Relaxed point defects in HgGeTeO6 (P312)

Each is one defect in a periodic cell, named by the atoms that it adds and removes. Nearby atoms may have rearranged, and its site needn't be the most stable one. Unless it was free, the lattice is the bulk crystal's, which may come from another functional.

One interstitial Te atom (Ge8Hg8O48Te9, charge +5, atomic moments summing to 0.9 μB), loosely relaxed in r2SCAN+rVV10:
73
Lattice="0 0 -9.8842 -5.072 -8.7849 0 -10.1439 0 0" pbc="T T T"
Hg -5.077 -0.39 -9.878
O -8.284 -8.775 -8.459
O -10.972 -7.107 -8.466
O -6.022 -7.11 -8.51
O -13.597 -6.025 -8.463
O -8.651 -5.959 -8.462
O -10.808 -4.521 -8.458
O -5.617 -4.406 -8.455
O -8.554 -2.796 -8.457
O -3.526 -2.673 -8.454
O -6.074 -1.735 -8.455
O -0.985 -1.672 -8.507
O -8.209 -0.027 -8.51
Te -12.739 -7.354 -7.399
Te -7.556 -7.368 -7.398
Ge -5.072 -5.864 -7.414
Te -10.137 -2.87 -7.395
Ge -7.606 -1.472 -7.41
Ge -2.538 -1.473 -7.411
Te -5.07 -2.938 -7.327
Ge -10.144 -5.862 -7.003
O -4.17 -7.149 -6.362
O -6.683 -6.005 -6.402
O -11.752 -2.795 -6.395
O -9.17 -1.608 -6.361
O -6.924 -0.005 -6.4
O -1.876 -0.049 -6.36
O -9.133 -7.157 -6.272
O -11.772 -6.092 -6.276
O -4.46 -4.438 -6.313
O -9.528 -4.339 -6.27
O -6.676 -2.716 -6.312
O -4.08 -1.657 -6.312
Hg -7.513 -4.342 -4.94
Hg -2.626 -4.34 -4.942
Hg -5.068 -0.108 -4.944
Hg 0 0 -4.942
O -11.152 -7.147 -3.613
O -8.514 -6.08 -3.613
O -5.679 -4.421 -3.572
O -10.757 -4.329 -3.608
O -3.461 -2.702 -3.57
O -6.06 -1.643 -3.573
O -8.289 -8.778 -3.482
O -5.97 -7.134 -3.525
O -13.601 -5.993 -3.488
O -8.532 -2.783 -3.484
O -0.969 -1.597 -3.522
O -8.268 -0.037 -3.523
Ge -10.141 -5.853 -2.881
Te -5.066 -2.921 -2.557
Te -12.729 -7.355 -2.488
Te -7.544 -7.341 -2.486
Ge -5.068 -5.849 -2.474
Te -10.147 -2.859 -2.485
Ge -7.602 -1.46 -2.473
Ge -2.532 -1.459 -2.469
O -12.001 -8.762 -1.426
O -9.31 -7.097 -1.424
O -4.118 -7.095 -1.378
O -6.689 -6.007 -1.426
O -11.635 -5.948 -1.424
O -9.476 -4.512 -1.419
O -4.523 -4.393 -1.431
O -11.727 -2.781 -1.421
O -6.61 -2.657 -1.429
O -9.155 -1.661 -1.374
O -4.067 -1.716 -1.428
O -1.927 -0.013 -1.374
Te -10.14 -5.858 0
Hg -7.271 -4.193 -0.004
Hg -2.868 -4.202 -0.001
Hg -10.142 -0.001 0

One interstitial Ge atom (Ge9Hg8O48Te8, charge +4), loosely relaxed in r2SCAN+rVV10:
73
Lattice="0 0 -9.8842 -5.072 -8.7849 0 -10.1439 0 0" pbc="T T T"
Hg -5.07 -0.326 -9.88
O -10.974 -7.052 -8.588
O -8.699 -5.984 -8.581
O -10.761 -4.543 -8.585
O -6.027 -7.097 -8.535
O -3.479 -6.014 -8.495
O -5.632 -4.397 -8.453
O -8.533 -2.77 -8.495
O -3.521 -2.684 -8.456
O -6.061 -1.715 -8.456
O -0.987 -1.679 -8.536
O -8.2 -0.021 -8.536
O -3.199 -0.013 -8.492
Te -7.581 -7.36 -7.457
Te -12.717 -7.33 -7.461
Te -10.126 -2.896 -7.462
Ge -5.075 -5.861 -7.419
Ge -7.604 -1.462 -7.42
Ge -2.532 -1.474 -7.419
Te -5.07 -2.931 -7.335
Ge -10.139 -5.862 -7.177
O -11.982 -8.765 -6.437
O -4.151 -7.152 -6.394
O -11.745 -6.076 -6.354
O -6.706 -6.003 -6.437
O -9.526 -4.364 -6.351
O -11.737 -2.816 -6.438
O -9.184 -1.615 -6.398
O -1.871 -0.031 -6.395
O -9.152 -7.144 -6.348
O -4.456 -4.435 -6.315
O -6.68 -2.712 -6.314
O -4.077 -1.648 -6.314
Hg -7.549 -4.359 -4.943
Hg -2.59 -4.364 -4.943
Hg -5.072 -0.067 -4.942
Hg -10.138 -0.001 -4.942
O -5.685 -4.43 -3.571
O -3.46 -2.708 -3.569
O -6.064 -1.643 -3.572
O -11.13 -7.133 -3.531
O -5.985 -7.148 -3.486
O -8.535 -6.07 -3.535
O -10.757 -4.356 -3.531
O -0.957 -1.609 -3.488
O -8.265 -0.021 -3.487
O -8.306 -8.759 -3.445
O -13.576 -5.997 -3.446
O -8.546 -2.806 -3.45
Ge -10.138 -5.853 -2.709
Ge -5.064 -5.855 -2.465
Te -5.07 -2.928 -2.55
Ge -7.608 -1.467 -2.465
Ge -2.538 -1.456 -2.464
Te -12.7 -7.352 -2.421
Te -7.566 -7.324 -2.424
Te -10.155 -2.887 -2.425
O -6.662 -6.007 -1.39
O -4.511 -4.393 -1.429
O -1.603 -2.762 -1.39
O -6.619 -2.679 -1.431
O -4.082 -1.711 -1.43
O -6.939 -0.009 -1.389
O -4.113 -7.091 -1.348
O -9.313 -7.046 -1.301
O -11.592 -5.978 -1.297
O -9.526 -4.542 -1.298
O -9.154 -1.671 -1.348
O -1.942 -0.016 -1.347
Ge -10.144 -5.857 0
Hg -7.325 -4.229 -0.003
Hg -2.814 -4.233 -0.002
Hg -10.143 -0.001 0.001

One interstitial Ge atom (Ge9Hg8O48Te8, charge +2), relaxed in r2SCAN+rVV10:
73
Lattice="0 0 -9.8842 -5.072 -8.7849 0 -10.1439 0 0" pbc="T T T"
Hg -5.067 -0.28 -9.883
O -10.991 -7.062 -8.532
O -6.01 -7.099 -8.522
O -8.682 -5.999 -8.543
O -3.472 -6.01 -8.481
O -10.754 -4.523 -8.542
O -5.635 -4.397 -8.455
O -8.53 -2.774 -8.484
O -3.514 -2.686 -8.456
O -6.06 -1.71 -8.462
O -0.988 -1.666 -8.527
O -8.209 -0.025 -8.523
O -3.197 -0.009 -8.484
Te -12.705 -7.333 -7.44
Te -7.577 -7.341 -7.44
Ge -5.065 -5.856 -7.415
Te -10.135 -2.897 -7.443
Ge -7.605 -1.466 -7.42
Ge -2.532 -1.463 -7.417
Te -5.069 -2.927 -7.343
Ge -10.138 -5.859 -7.146
O -4.147 -7.147 -6.383
O -6.67 -6 -6.404
O -11.745 -2.778 -6.407
O -9.184 -1.611 -6.39
O -6.925 -0.002 -6.408
O -1.867 -0.022 -6.387
O -9.152 -7.139 -6.312
O -11.744 -6.066 -6.313
O -9.514 -4.362 -6.317
O -4.444 -4.424 -6.319
O -6.674 -2.711 -6.318
O -4.082 -1.638 -6.32
Hg -7.558 -4.364 -4.943
Hg -2.585 -4.364 -4.942
Hg -5.072 -0.057 -4.941
Hg 0 0 -4.942
O -11.128 -7.147 -3.568
O -8.54 -6.073 -3.572
O -10.766 -4.364 -3.573
O -5.697 -4.43 -3.563
O -3.465 -2.722 -3.563
O -6.063 -1.648 -3.566
O -5.989 -7.155 -3.496
O -3.469 -6.006 -3.476
O -8.536 -2.782 -3.48
O -0.959 -1.617 -3.5
O -8.272 -0.023 -3.495
O -3.216 -0.007 -3.478
Ge -10.143 -5.858 -2.738
Ge -5.073 -5.86 -2.465
Te -5.074 -2.93 -2.54
Ge -7.607 -1.464 -2.466
Ge -2.536 -1.468 -2.467
Te -12.705 -7.342 -2.441
Te -7.579 -7.337 -2.444
Te -10.147 -2.898 -2.446
O -4.126 -7.096 -1.357
O -6.667 -6.011 -1.399
O -9.527 -4.519 -1.354
O -4.507 -4.398 -1.426
O -1.605 -2.769 -1.403
O -6.624 -2.681 -1.423
O -9.156 -1.662 -1.361
O -4.084 -1.706 -1.427
O -6.936 -0.009 -1.402
O -1.932 -0.029 -1.36
O -9.292 -7.051 -1.342
O -11.606 -5.994 -1.342
Hg -5.077 -8.784 -0.001
Ge -10.142 -5.857 0
Hg -7.361 -4.256 0
Hg -2.781 -4.25 -0.001

One interstitial Ge atom (Ge9Hg8O48Te8, charge +3, atomic moments summing to 0.8 μB), loosely relaxed in r2SCAN+rVV10:
73
Lattice="0 0 -9.8842 -5.072 -8.7849 0 -10.1439 0 0" pbc="T T T"
Hg -5.069 -0.305 -9.881
O -10.981 -7.056 -8.564
O -8.691 -5.989 -8.564
O -10.758 -4.534 -8.565
O -6.019 -7.098 -8.531
O -3.477 -6.012 -8.49
O -5.633 -4.397 -8.454
O -8.531 -2.772 -8.488
O -3.518 -2.685 -8.454
O -6.06 -1.714 -8.457
O -0.988 -1.672 -8.532
O -8.204 -0.024 -8.532
O -3.199 -0.012 -8.488
Te -12.712 -7.333 -7.453
Te -7.58 -7.349 -7.451
Te -10.132 -2.895 -7.453
Ge -5.072 -5.86 -7.418
Ge -7.604 -1.463 -7.419
Ge -2.531 -1.469 -7.417
Te -5.069 -2.93 -7.337
Ge -10.14 -5.859 -7.163
O -11.988 -8.775 -6.423
O -4.15 -7.151 -6.392
O -6.69 -6.001 -6.421
O -11.741 -2.798 -6.421
O -9.185 -1.613 -6.394
O -1.87 -0.025 -6.392
O -9.153 -7.14 -6.332
O -11.745 -6.071 -6.336
O -9.522 -4.362 -6.335
O -4.45 -4.432 -6.317
O -6.677 -2.712 -6.316
O -4.078 -1.644 -6.316
Hg -7.555 -4.363 -4.943
Hg -2.586 -4.364 -4.942
Hg -5.071 -0.06 -4.942
Hg -10.142 0 -4.942
O -8.538 -6.071 -3.551
O -5.69 -4.431 -3.568
O -3.46 -2.714 -3.567
O -6.063 -1.645 -3.57
O -8.296 -8.774 -3.461
O -5.988 -7.152 -3.491
O -11.129 -7.14 -3.548
O -13.593 -6.002 -3.462
O -10.761 -4.36 -3.549
O -8.541 -2.796 -3.463
O -0.956 -1.612 -3.492
O -8.269 -0.022 -3.49
Ge -10.141 -5.856 -2.721
Ge -5.067 -5.858 -2.467
Te -5.071 -2.928 -2.548
Ge -7.608 -1.466 -2.466
Ge -2.536 -1.461 -2.465
Te -12.703 -7.347 -2.43
Te -7.572 -7.33 -2.431
Te -10.152 -2.892 -2.432
O -4.119 -7.093 -1.352
O -6.663 -6.007 -1.395
O -4.508 -4.395 -1.43
O -1.605 -2.765 -1.394
O -6.62 -2.68 -1.428
O -9.153 -1.667 -1.353
O -4.082 -1.708 -1.429
O -6.937 -0.01 -1.396
O -1.936 -0.022 -1.352
O -9.304 -7.048 -1.318
O -11.598 -5.985 -1.317
O -9.526 -4.531 -1.321
Ge -10.143 -5.857 0
Hg -7.342 -4.241 -0.002
Hg -2.799 -4.24 -0.001
Hg -0.001 0 0

O in place of one Hg atom (Ge8Hg7O49Te8, charge +2), loosely relaxed in r2SCAN+rVV10:
72
Lattice="0 0 -9.8842 -5.072 -8.7849 0 -10.1439 0 0" pbc="T T T"
Hg -7.601 -4.331 -9.858
O -6.198 -7.279 -8.792
O -11.124 -7.291 -8.49
O -13.701 -6.19 -8.506
O -8.675 -6.203 -8.466
O -5.746 -4.551 -8.499
O -10.852 -4.55 -8.483
O -8.586 -2.923 -8.465
O -3.533 -2.909 -8.471
O -6.096 -1.8 -8.481
O -8.305 -0.188 -8.51
O -3.307 -0.201 -8.486
O -1.056 -1.816 -8.427
Te -12.751 -7.527 -7.479
Te -7.757 -7.516 -7.446
Ge -10.238 -5.999 -7.424
Ge -5.044 -5.952 -7.438
Te -10.204 -3.073 -7.42
Te -5.138 -3.052 -7.413
Ge -7.678 -1.581 -7.445
Ge -2.599 -1.638 -7.413
O -6.648 -6.252 -6.567
O -4.224 -7.299 -6.41
O -11.812 -6.202 -6.404
O -9.592 -4.569 -6.363
O -4.487 -4.537 -6.364
O -6.736 -2.886 -6.357
O -9.234 -1.811 -6.366
O -4.165 -1.777 -6.364
O -1.971 -0.156 -6.395
O -9.278 -7.274 -6.31
O -11.817 -2.932 -6.312
O -7.045 -0.164 -6.35
Hg -12.608 -4.456 -4.971
Hg -7.641 -4.376 -4.964
Hg -10.096 -0.021 -4.954
Hg -5.126 -0.004 -4.953
O -13.511 -5.872 -3.589
O -5.639 -4.291 -3.551
O -3.441 -2.648 -3.62
O -11.019 -1.531 -3.556
O -5.967 -1.498 -3.559
O -13.22 -8.661 -3.532
O -10.979 -7 -3.512
O -8.48 -5.927 -3.539
O -10.688 -4.271 -3.483
O -8.451 -2.615 -3.55
O -5.918 -6.998 -3.443
O -8 -8.685 -3.243
Ge -2.468 -1.527 -2.565
Te -12.587 -7.201 -2.468
Ge -10.065 -5.728 -2.455
Ge -4.945 -5.694 -2.49
Te -5.029 -2.802 -2.506
Ge -7.56 -1.336 -2.455
Te -7.499 -7.084 -2.376
Te -10.008 -2.783 -2.442
O -4.028 -6.933 -1.46
O -4.322 -4.251 -1.454
O -11.937 -8.678 -1.428
O -9.107 -6.963 -1.371
O -11.628 -5.903 -1.398
O -6.552 -5.762 -1.382
O -9.397 -4.294 -1.397
O -6.579 -2.598 -1.428
O -1.511 -2.608 -1.431
O -9.094 -1.502 -1.408
O -4.001 -1.549 -1.449
O -6.838 -8.446 -0.874
O -5.819 -8.216 -0.002
Hg -12.67 -4.406 -0.009
Hg -5.107 -0.063 -0.026

O in place of one Hg atom (Ge8Hg7O49Te8, charge -2), loosely relaxed in r2SCAN+rVV10:
72
Lattice="0 0 -9.8842 -5.072 -8.7849 0 -10.1439 0 0" pbc="T T T"
O -0.502 -0.657 -9.178
O -1.099 -1.784 -8.643
O -13.252 -8.775 -8.489
O -11.071 -7.141 -8.467
O -6.029 -6.991 -8.517
O -8.58 -6.031 -8.48
O -10.768 -4.461 -8.463
O -5.723 -4.371 -8.459
O -6.027 -1.62 -8.459
O -3.468 -5.965 -8.43
O -8.503 -2.774 -8.448
O -3.512 -2.735 -8.446
O -3.223 -0.016 -8.445
Te -7.556 -7.316 -7.466
Te -12.691 -7.331 -7.427
Ge -10.131 -5.902 -7.406
Ge -5.079 -5.845 -7.419
Te -10.117 -2.972 -7.4
Te -5.105 -2.916 -7.391
Ge -2.591 -1.457 -7.38
Ge -7.627 -1.419 -7.441
O -9.154 -7.144 -6.366
O -4.136 -7.111 -6.354
O -1.631 -2.759 -6.376
O -9.201 -1.608 -6.372
O -1.833 -0.027 -6.414
O -11.696 -6.068 -6.342
O -6.648 -6.036 -6.319
O -9.511 -4.434 -6.33
O -4.479 -4.394 -6.331
O -6.695 -2.702 -6.343
O -4.13 -1.637 -6.316
O -6.982 -0.004 -6.314
Hg -15.199 -8.771 -4.92
Hg -10.175 -8.743 -4.926
Hg -12.673 -4.41 -4.939
Hg -7.572 -4.422 -4.921
O -6.009 -7.117 -3.555
O -8.53 -2.77 -3.577
O -11.104 -1.671 -3.561
O -3.175 -0.024 -3.588
O -11.104 -7.124 -3.518
O -8.583 -6.068 -3.542
O -3.486 -6.032 -3.546
O -10.758 -4.413 -3.529
O -5.671 -4.419 -3.526
O -3.467 -2.733 -3.536
O -6.036 -1.664 -3.535
O -8.222 -0.022 -3.542
Te -7.597 -7.351 -2.477
Ge -10.143 -5.867 -2.471
Te -10.121 -2.924 -2.465
Te -5.056 -2.934 -2.472
Ge -7.615 -1.481 -2.47
Ge -2.515 -1.455 -2.475
Te -12.706 -7.332 -2.44
Ge -5.057 -5.881 -2.448
O -6.665 -6.009 -1.453
O -1.916 -0.023 -1.451
O -9.206 -7.139 -1.42
O -4.13 -7.121 -1.409
O -11.704 -6.044 -1.4
O -9.5 -4.427 -1.415
O -4.429 -4.406 -1.402
O -6.648 -2.751 -1.413
O -1.605 -2.775 -1.444
O -9.146 -1.678 -1.441
O -4.102 -1.643 -1.418
O -6.938 -0.031 -1.436
Hg -10.146 -8.78 -0.013
Hg -12.669 -4.395 -0.004
Hg -7.602 -4.407 -0.012

O in place of one Hg atom (Ge8Hg7O49Te8, charge +1, atomic moments summing to 0.9 μB), loosely relaxed in r2SCAN+rVV10:
72
Lattice="0 0 -9.8842 -5.072 -8.7849 0 -10.1439 0 0" pbc="T T T"
O -5.81 -8.279 -9.859
Hg -7.599 -4.321 -9.843
O -6.148 -7.323 -8.852
O -11.101 -7.23 -8.501
O -8.64 -6.158 -8.492
O -3.533 -6.119 -8.486
O -10.82 -4.495 -8.491
O -5.7 -4.505 -8.473
O -3.526 -2.853 -8.457
O -8.585 -2.845 -8.463
O -6.092 -1.751 -8.482
O -1.038 -1.757 -8.455
O -3.293 -0.166 -8.494
O -8.287 -0.12 -8.504
Te -12.715 -7.465 -7.477
Te -7.748 -7.481 -7.459
Ge -10.213 -5.936 -7.435
Ge -4.983 -5.86 -7.374
Te -10.196 -3.006 -7.428
Te -5.122 -2.988 -7.401
Ge -2.57 -1.6 -7.413
Ge -7.677 -1.532 -7.445
O -6.619 -6.223 -6.605
O -4.179 -7.232 -6.392
O -11.771 -6.162 -6.399
O -9.563 -4.508 -6.374
O -6.725 -2.825 -6.355
O -9.223 -1.747 -6.351
O -4.151 -1.703 -6.354
O -7.025 -0.116 -6.354
O -1.942 -0.103 -6.402
O -9.25 -7.215 -6.321
O -4.488 -4.451 -6.302
O -11.781 -2.85 -6.314
Hg -12.582 -4.465 -4.965
Hg -7.648 -4.352 -4.98
Hg -10.085 -0.033 -4.957
Hg -10.211 -8.783 -4.945
O -13.556 -5.955 -3.584
O -8.515 -5.963 -3.571
O -3.486 -2.695 -3.639
O -13.247 -8.715 -3.541
O -11.009 -7.055 -3.517
O -5.939 -7.07 -3.467
O -5.679 -4.356 -3.546
O -10.695 -4.311 -3.501
O -8.474 -2.658 -3.549
O -11.041 -1.579 -3.538
O -5.992 -1.553 -3.549
O -8.017 -8.732 -3.22
Ge -2.497 -1.598 -2.577
Te -12.629 -7.249 -2.464
Ge -10.108 -5.768 -2.462
Ge -4.952 -5.763 -2.484
Te -5.06 -2.866 -2.506
Ge -7.585 -1.376 -2.454
Te -7.529 -7.098 -2.422
Te -10.031 -2.836 -2.437
O -4.349 -4.305 -1.455
O -4.016 -1.617 -1.45
O -11.965 -8.726 -1.431
O -9.114 -7.011 -1.386
O -4.055 -7.006 -1.433
O -11.652 -5.961 -1.404
O -6.559 -5.842 -1.388
O -9.432 -4.348 -1.4
O -1.538 -2.66 -1.425
O -6.608 -2.645 -1.42
O -9.12 -1.554 -1.404
O -6.783 -8.495 -0.834
Hg -12.67 -4.399 -0.004
Hg -5.124 -0.068 -0.04

O in place of one Hg atom (Ge8Hg7O49Te8, charge -1, atomic moments summing to 0.9 μB), loosely relaxed in r2SCAN+rVV10:
72
Lattice="0 0 -9.8842 -5.072 -8.7849 0 -10.1439 0 0" pbc="T T T"
O -0.407 -0.701 -9.313
O -0.985 -1.65 -8.573
O -13.236 -8.764 -8.476
O -11.049 -7.097 -8.468
O -6.001 -7.061 -8.474
O -8.56 -5.984 -8.471
O -10.741 -4.379 -8.461
O -5.687 -4.376 -8.473
O -8.502 -2.735 -8.461
O -5.993 -1.616 -8.475
O -8.264 -8.767 -8.443
O -3.458 -5.97 -8.444
O -3.464 -2.7 -8.448
Te -12.663 -7.308 -7.423
Te -7.562 -7.271 -7.434
Ge -10.123 -5.859 -7.402
Ge -5.058 -5.846 -7.425
Te -10.055 -2.96 -7.381
Te -5.074 -2.92 -7.401
Ge -7.572 -1.4 -7.439
Ge -2.612 -1.405 -7.364
O -1.56 -2.675 -6.454
O -6.929 -8.782 -6.384
O -9.161 -7.109 -6.361
O -4.113 -7.108 -6.356
O -6.674 -2.706 -6.366
O -9.176 -1.589 -6.391
O -12.011 -8.769 -6.321
O -11.692 -6.014 -6.347
O -6.626 -5.996 -6.322
O -9.493 -4.409 -6.308
O -4.429 -4.39 -6.343
O -4.122 -1.635 -6.306
Hg -5.061 -8.759 -4.898
Hg -10.182 -8.747 -4.899
Hg -12.69 -4.431 -4.919
Hg -7.566 -4.429 -4.893
O -8.557 -2.788 -3.586
O -0.988 -1.687 -3.566
O -3.208 -0.043 -3.586
O -11.133 -7.139 -3.512
O -6.044 -7.137 -3.546
O -8.613 -6.084 -3.531
O -3.52 -6.067 -3.539
O -5.69 -4.452 -3.522
O -10.802 -4.433 -3.534
O -3.484 -2.769 -3.538
O -6.06 -1.7 -3.538
O -8.24 -0.047 -3.541
Te -7.632 -7.371 -2.473
Ge -10.176 -5.887 -2.466
Te -5.08 -2.965 -2.473
Te -10.144 -2.945 -2.482
Ge -7.637 -1.507 -2.475
Ge -2.545 -1.475 -2.486
Te -12.734 -7.352 -2.433
Ge -5.076 -5.915 -2.437
O -1.95 -0.05 -1.454
O -9.234 -7.156 -1.408
O -4.161 -7.165 -1.398
O -11.734 -6.064 -1.391
O -6.684 -6.045 -1.442
O -9.532 -4.444 -1.423
O -4.455 -4.433 -1.397
O -6.678 -2.78 -1.413
O -1.616 -2.773 -1.434
O -9.176 -1.698 -1.449
O -4.126 -1.674 -1.424
O -6.961 -0.059 -1.44
Hg -10.154 -8.782 -0.026
Hg -7.6 -4.416 -0.037
Hg -2.542 -4.399 -0.021

O in place of one Te atom (Ge8Hg8O49Te7, charge +2, atomic moments summing to 1.7 μB), loosely relaxed in r2SCAN+rVV10:
72
Lattice="0 0 -9.8842 -5.072 -8.7849 0 -10.1439 0 0" pbc="T T T"
Hg -10.129 -0.028 -9.879
O -13.412 -8.783 -8.677
O -6.141 -1.61 -8.723
O -8.796 -2.865 -8.595
O -5.908 -4.286 -8.53
O -3.596 -2.708 -8.46
O -1.159 -1.687 -8.532
O -8.394 -8.742 -8.438
O -6.224 -6.983 -8.417
O -8.878 -6.028 -8.298
O -3.704 -6.026 -8.326
O -11.02 -4.481 -8.242
O -11.118 -7.644 -7.963
Ge -7.84 -1.48 -7.862
Te -5.232 -2.772 -7.482
O -13.407 -6.859 -7.357
Ge -5.419 -5.645 -7.39
Te -10.315 -2.871 -7.402
Ge -2.653 -1.419 -7.414
Te -7.785 -7.291 -7.337
O -11.504 -8.39 -7.054
Ge -10.218 -5.71 -7.004
O -9.299 -1.465 -6.559
O -6.866 -2.415 -6.528
O -7.049 -8.754 -6.359
O -4.224 -6.907 -6.411
O -4.708 -4.255 -6.365
O -4.262 -1.515 -6.396
O -6.843 -5.942 -6.263
O -1.714 -2.623 -6.288
O -9.572 -4.194 -6.203
O -9.271 -7.085 -6.121
O -11.757 -5.986 -6.077
Hg -12.641 -4.367 -4.89
Hg -7.511 -4.293 -4.887
Hg -10.127 -0.108 -4.918
Hg -4.965 -0.057 -4.786
O -8.46 -2.779 -3.587
O -3.371 -2.794 -3.556
O -5.932 -1.748 -3.587
O -8.1 -0.062 -3.583
O -10.945 -7.195 -3.5
O -5.873 -7.218 -3.538
O -13.515 -6.096 -3.547
O -8.443 -6.084 -3.472
O -10.658 -4.492 -3.483
O -5.562 -4.5 -3.533
O -11.017 -1.74 -3.542
O -3.025 -0.076 -3.485
Te -12.567 -7.38 -2.473
Te -7.466 -7.372 -2.452
Ge -4.925 -5.936 -2.474
Te -10.033 -2.995 -2.472
Te -4.967 -3.015 -2.48
Ge -7.497 -1.529 -2.514
Ge -2.408 -1.534 -2.461
Ge -10.018 -5.929 -2.429
O -6.573 -2.82 -1.466
O -9.057 -1.702 -1.466
O -6.855 -0.096 -1.451
O -14.146 -7.185 -1.408
O -11.591 -6.131 -1.365
O -6.483 -6.108 -1.404
O -9.426 -4.464 -1.365
O -4.297 -4.473 -1.401
O -11.617 -2.785 -1.404
O -3.983 -1.733 -1.439
O -1.77 -0.079 -1.377
O -9.05 -7.172 -1.347
Hg -4.975 -0.072 -0.158
Hg -7.638 -4.531 -0.06
Hg -12.596 -4.359 -0.027

O in place of one Te atom (Ge8Hg8O49Te7, charge -2, atomic moments summing to 1.8 μB), loosely relaxed in r2SCAN+rVV10:
72
Lattice="0 0 -9.8842 -5.072 -8.7849 0 -10.1439 0 0" pbc="T T T"
Hg -7.601 -4.401 -9.879
Hg -10.145 -8.72 -9.835
Hg -2.61 -4.391 -9.822
Hg -10.147 -0.033 -9.837
O -8.29 -0.062 -8.709
O -8.126 -8.729 -8.472
O -5.916 -7.044 -8.514
O -3.431 -5.816 -8.5
O -8.579 -2.765 -8.491
O -1.02 -1.743 -8.511
O -6.075 -1.518 -8.474
O -10.888 -7.244 -8.398
O -8.483 -5.986 -8.426
O -10.776 -4.476 -8.414
O -5.779 -4.263 -8.426
O -3.562 -2.596 -8.44
Ge -7.74 -1.316 -7.557
Ge -4.894 -5.741 -7.541
Te -7.465 -7.258 -7.411
Ge -10.157 -5.958 -7.378
Te -10.167 -2.98 -7.414
Te -5.141 -2.788 -7.371
Ge -2.527 -1.42 -7.403
O -12.955 -7.504 -6.895
O -6.437 -6.02 -6.353
O -9.271 -1.613 -6.426
O -1.776 -0.002 -6.382
O -14.181 -7.083 -6.269
O -8.999 -7.09 -6.286
O -9.452 -4.387 -6.328
O -4.486 -4.266 -6.321
O -1.63 -2.732 -6.341
O -6.737 -2.503 -6.342
O -4.142 -1.482 -6.326
O -12.465 -8.683 -6.243
O -11.409 -6.115 -6.068
Hg -10.253 -8.625 -5.075
Hg -12.658 -4.547 -5.114
Hg -7.579 -4.391 -5.042
Hg -10.132 -0.068 -4.937
O -6.012 -7.158 -3.551
O -5.76 -4.422 -3.58
O -8.592 -2.767 -3.554
O -3.5 -2.777 -3.552
O -6.082 -1.635 -3.57
O -11.091 -7.217 -3.498
O -8.584 -6.078 -3.527
O -3.494 -6.04 -3.531
O -10.8 -4.47 -3.52
O -1.003 -1.709 -3.512
O -3.171 -0.053 -3.534
O -8.312 -0.026 -3.511
Te -7.603 -7.367 -2.487
Ge -10.147 -5.915 -2.47
Ge -5.087 -5.859 -2.503
Te -10.178 -2.994 -2.469
Te -5.113 -2.927 -2.527
Ge -7.658 -1.49 -2.492
Ge -2.572 -1.514 -2.472
Te -12.709 -7.344 -2.442
O -4.51 -4.398 -1.461
O -6.708 -2.76 -1.456
O -9.189 -7.176 -1.404
O -4.164 -7.117 -1.422
O -11.703 -6.085 -1.411
O -6.659 -6.059 -1.443
O -9.517 -4.459 -1.409
O -1.653 -2.826 -1.402
O -9.222 -1.703 -1.425
O -4.162 -1.636 -1.435
O -7.011 -0.06 -1.431
O -1.88 -0.062 -1.417

O in place of one Te atom (Ge8Hg8O49Te7, charge -4), loosely relaxed in r2SCAN+rVV10:
72
Lattice="0 0 -9.8842 -5.072 -8.7849 0 -10.1439 0 0" pbc="T T T"
Hg -7.489 -4.303 -9.792
Hg -12.63 -4.759 -9.721
Hg -14.776 -8.705 -9.604
Hg -10.634 -8.651 -9.394
O -10.946 -6.592 -9.145
O -10.618 -4.18 -8.656
O -8.424 -6.019 -8.627
O -7.848 -0.173 -8.61
O -3.192 -0.125 -8.573
O -5.872 -1.917 -8.507
O -5.975 -7.278 -8.38
O -5.548 -4.684 -8.369
O -3.333 -2.984 -8.443
O -8.403 -2.738 -8.446
O -11.02 -1.548 -8.436
O -13.584 -6.176 -8.122
Ge -10.164 -5.808 -7.758
Te -7.685 -7.388 -7.513
Ge -2.51 -1.542 -7.476
Te -4.981 -3.164 -7.382
Te -10.004 -2.868 -7.435
O -12.587 -6.807 -7.253
Ge -7.409 -1.35 -7.327
Ge -5.041 -6.161 -7.083
O -9.374 -7.146 -6.661
O -11.76 -5.782 -6.687
O -9.506 -4.463 -6.477
O -6.816 -6.117 -6.351
O -6.59 -2.902 -6.364
O -11.608 -2.702 -6.356
O -4.001 -1.878 -6.368
O -9.035 -1.662 -6.328
O -6.607 -0.149 -6.298
O -2.147 -0.058 -6.35
O -4.448 -4.565 -6.157
O -4.405 -7.342 -5.959
Hg -12.644 -4.378 -4.978
Hg -7.658 -4.384 -4.998
Hg -4.979 -0.086 -5.001
Hg -0.213 -0.113 -4.934
O -11.156 -7.029 -3.656
O -8.613 -6 -3.581
O -3.62 -5.979 -3.557
O -10.787 -4.322 -3.61
O -8.283 -0.008 -3.58
O -6.119 -7.061 -3.483
O -8.592 -2.699 -3.529
O -3.515 -2.724 -3.467
O -6.075 -1.67 -3.491
O -1.035 -1.602 -3.528
O -3.252 0 -3.531
O -5.79 -4.363 -3.442
Te -12.742 -7.282 -2.599
Ge -10.201 -5.817 -2.546
Te -10.184 -2.884 -2.46
Ge -7.64 -1.412 -2.486
Te -7.692 -7.289 -2.437
Ge -5.151 -5.828 -2.435
Te -5.109 -2.899 -2.391
Ge -2.606 -1.431 -2.389
O -11.846 -5.89 -1.62
O -12.053 -8.71 -1.51
O -9.32 -7.108 -1.487
O -9.545 -4.389 -1.476
O -7.01 -8.758 -1.418
O -4.161 -7.111 -1.442
O -6.723 -5.998 -1.357
O -6.732 -2.682 -1.36
O -1.63 -2.723 -1.41
O -9.221 -1.582 -1.431
O -4.172 -1.598 -1.351
O -4.493 -4.398 -1.344
